Relaxed surfaces of V5Sb4 (I4/m)

Miller indices refer to the conventional cell with roughly a = 9.9 Å, c = 3.5 Å. A slab's termination, or an adsorbate's site, needn't be the most stable one. Unless it was free, the lattice is the bulk crystal's, which may come from another functional.

A (001) slab (20 Sb and 25 V atoms), relaxed in RPBE:
45
Lattice="9.964 0 0 0 9.964 0 0 0 21.5208" pbc="T T F"
Sb 2.713 0.926 7.079
Sb 9.038 2.713 7.079
Sb 0.926 7.251 7.079
Sb 7.251 9.038 7.079
V 3.934 3.46 7.427
V 6.504 3.934 7.427
V 3.46 6.03 7.427
V 6.03 6.504 7.427
V 0 0 7.7
V 8.102 1.048 8.972
V 1.048 1.862 8.972
Sb 5.525 1.996 8.971
Sb 1.996 4.439 8.971
Sb 7.968 5.525 8.971
Sb 4.439 7.968 8.971
V 8.916 8.102 8.972
V 1.862 8.916 8.972
V 4.982 4.982 9.2
V 0 0 10.76
Sb 2.814 0.739 10.76
Sb 9.225 2.814 10.76
V 3.824 3.238 10.76
V 6.726 3.824 10.76
V 3.238 6.14 10.76
V 6.14 6.726 10.76
Sb 0.739 7.15 10.76
Sb 7.15 9.225 10.76
V 4.982 4.982 12.321
V 8.102 1.048 12.549
V 1.048 1.862 12.549
Sb 5.525 1.996 12.549
Sb 1.996 4.439 12.549
Sb 7.968 5.525 12.549
Sb 4.439 7.968 12.549
V 8.916 8.102 12.549
V 1.862 8.916 12.549
V 0 0 13.821
V 3.934 3.46 14.094
V 6.504 3.934 14.094
V 3.46 6.03 14.094
V 6.03 6.504 14.094
Sb 2.713 0.926 14.441
Sb 9.038 2.713 14.441
Sb 0.926 7.251 14.441
Sb 7.251 9.038 14.441

A (001) slab with H added as an adsorbate (1 H, 20 Sb and 25 V atoms), relaxed in RPBE with the first 27 atoms held:
46
Lattice="9.964 0 0 0 9.964 0 0 0 21.5208" pbc="T T F"
Sb 2.713 0.926 5.829
Sb 9.038 2.713 5.829
Sb 0.926 7.251 5.829
Sb 7.251 9.038 5.829
V 3.934 3.46 6.177
V 6.504 3.934 6.177
V 3.46 6.03 6.177
V 6.03 6.504 6.177
V 0 0 6.45
V 8.102 1.048 7.722
V 1.048 1.862 7.722
Sb 5.525 1.996 7.721
Sb 1.996 4.439 7.721
Sb 7.968 5.525 7.721
Sb 4.439 7.968 7.721
V 8.916 8.102 7.722
V 1.862 8.916 7.722
V 4.982 4.982 7.95
V 0 0 9.51
Sb 2.814 0.739 9.51
Sb 9.225 2.814 9.51
V 3.824 3.238 9.51
V 6.726 3.824 9.51
V 3.238 6.14 9.51
V 6.14 6.726 9.51
Sb 0.739 7.15 9.51
Sb 7.15 9.225 9.51
V 5.007 5.082 10.983
V 1.886 8.861 11.115
Sb 8.023 5.619 11.233
Sb 4.471 8.083 11.186
V 8.945 8.165 11.24
V 7.955 1.174 11.274
V 0.981 1.659 11.3
Sb 5.412 2.245 11.479
Sb 2.219 4.224 11.548
V 9.588 0.183 12.69
V 3.307 6.307 12.747
V 6.05 6.615 12.834
V 6.678 4.099 12.886
Sb 7.137 9.074 13.137
Sb 9.05 2.767 13.228
Sb 0.858 7.719 13.435
Sb 2.312 0.313 13.457
V 4.389 4.699 13.527
H 6.12 5.318 14.201

A (001) slab with H added as an adsorbate (1 H, 20 Sb and 25 V atoms), relaxed in RPBE with the first 27 atoms held:
46
Lattice="9.964 0 0 0 9.964 0 0 0 21.5208" pbc="T T F"
Sb 2.713 0.926 5.829
Sb 9.038 2.713 5.829
Sb 0.926 7.251 5.829
Sb 7.251 9.038 5.829
V 3.934 3.46 6.177
V 6.504 3.934 6.177
V 3.46 6.03 6.177
V 6.03 6.504 6.177
V 0 0 6.45
V 8.102 1.048 7.722
V 1.048 1.862 7.722
Sb 5.525 1.996 7.721
Sb 1.996 4.439 7.721
Sb 7.968 5.525 7.721
Sb 4.439 7.968 7.721
V 8.916 8.102 7.722
V 1.862 8.916 7.722
V 4.982 4.982 7.95
V 0 0 9.51
Sb 2.814 0.739 9.51
Sb 9.225 2.814 9.51
V 3.824 3.238 9.51
V 6.726 3.824 9.51
V 3.238 6.14 9.51
V 6.14 6.726 9.51
Sb 0.739 7.15 9.51
Sb 7.15 9.225 9.51
V 4.959 4.991 11.066
V 8.132 1.058 11.244
V 1.836 8.938 11.213
V 1.071 1.85 11.263
Sb 5.557 2.006 11.291
Sb 1.982 4.456 11.32
Sb 7.932 5.512 11.311
Sb 4.389 7.969 11.287
V 8.909 8.029 11.307
V 9.913 0.292 12.688
V 3.864 3.328 12.797
V 6.365 4.022 12.885
V 6.022 6.632 12.878
V 3.616 5.959 12.95
Sb 0.947 7.205 13.061
Sb 7.337 9.115 13.183
Sb 2.593 0.876 13.261
Sb 8.689 2.512 13.496
H 4.772 6.637 14.181

A (001) slab (20 Sb and 25 V atoms), relaxed in RPBE with the first 27 atoms held:
45
Lattice="9.964 0 0 0 9.964 0 0 0 21.5208" pbc="T T F"
Sb 2.713 0.926 5.829
Sb 9.038 2.713 5.829
Sb 0.926 7.251 5.829
Sb 7.251 9.038 5.829
V 3.934 3.46 6.177
V 6.504 3.934 6.177
V 3.46 6.03 6.177
V 6.03 6.504 6.177
V 0 0 6.45
V 8.102 1.048 7.722
V 1.048 1.862 7.722
Sb 5.525 1.996 7.721
Sb 1.996 4.439 7.721
Sb 7.968 5.525 7.721
Sb 4.439 7.968 7.721
V 8.916 8.102 7.722
V 1.862 8.916 7.722
V 4.982 4.982 7.95
V 0 0 9.51
Sb 2.814 0.739 9.51
Sb 9.225 2.814 9.51
V 3.824 3.238 9.51
V 6.726 3.824 9.51
V 3.238 6.14 9.51
V 6.14 6.726 9.51
Sb 0.739 7.15 9.51
Sb 7.15 9.225 9.51
V 5.013 5.085 10.993
V 1.898 8.85 11.115
Sb 8.034 5.631 11.229
Sb 4.475 8.101 11.172
V 8.945 8.177 11.244
V 7.977 1.157 11.27
V 0.979 1.663 11.298
Sb 5.407 2.231 11.493
Sb 2.243 4.222 11.55
V 9.596 0.162 12.697
V 3.333 6.306 12.725
V 6.684 4.079 12.842
V 6.032 6.636 12.8
Sb 9.065 2.767 13.214
Sb 7.147 9.084 13.161
Sb 2.328 0.32 13.444
Sb 0.898 7.704 13.424
V 4.528 4.626 13.53
